Relaxed crystal structures

PbO2 (Pbcn), no spin, relaxed in r2SCAN:
{"group": "Pbcn", "cell": {"a": 5.05, "b": 5.956, "c": 5.483}, "sites": [["Pb", "4c", 0, 0.1792, 0.25], ["O", "8d", 0.2328, 0.0954, 0.5719]]}
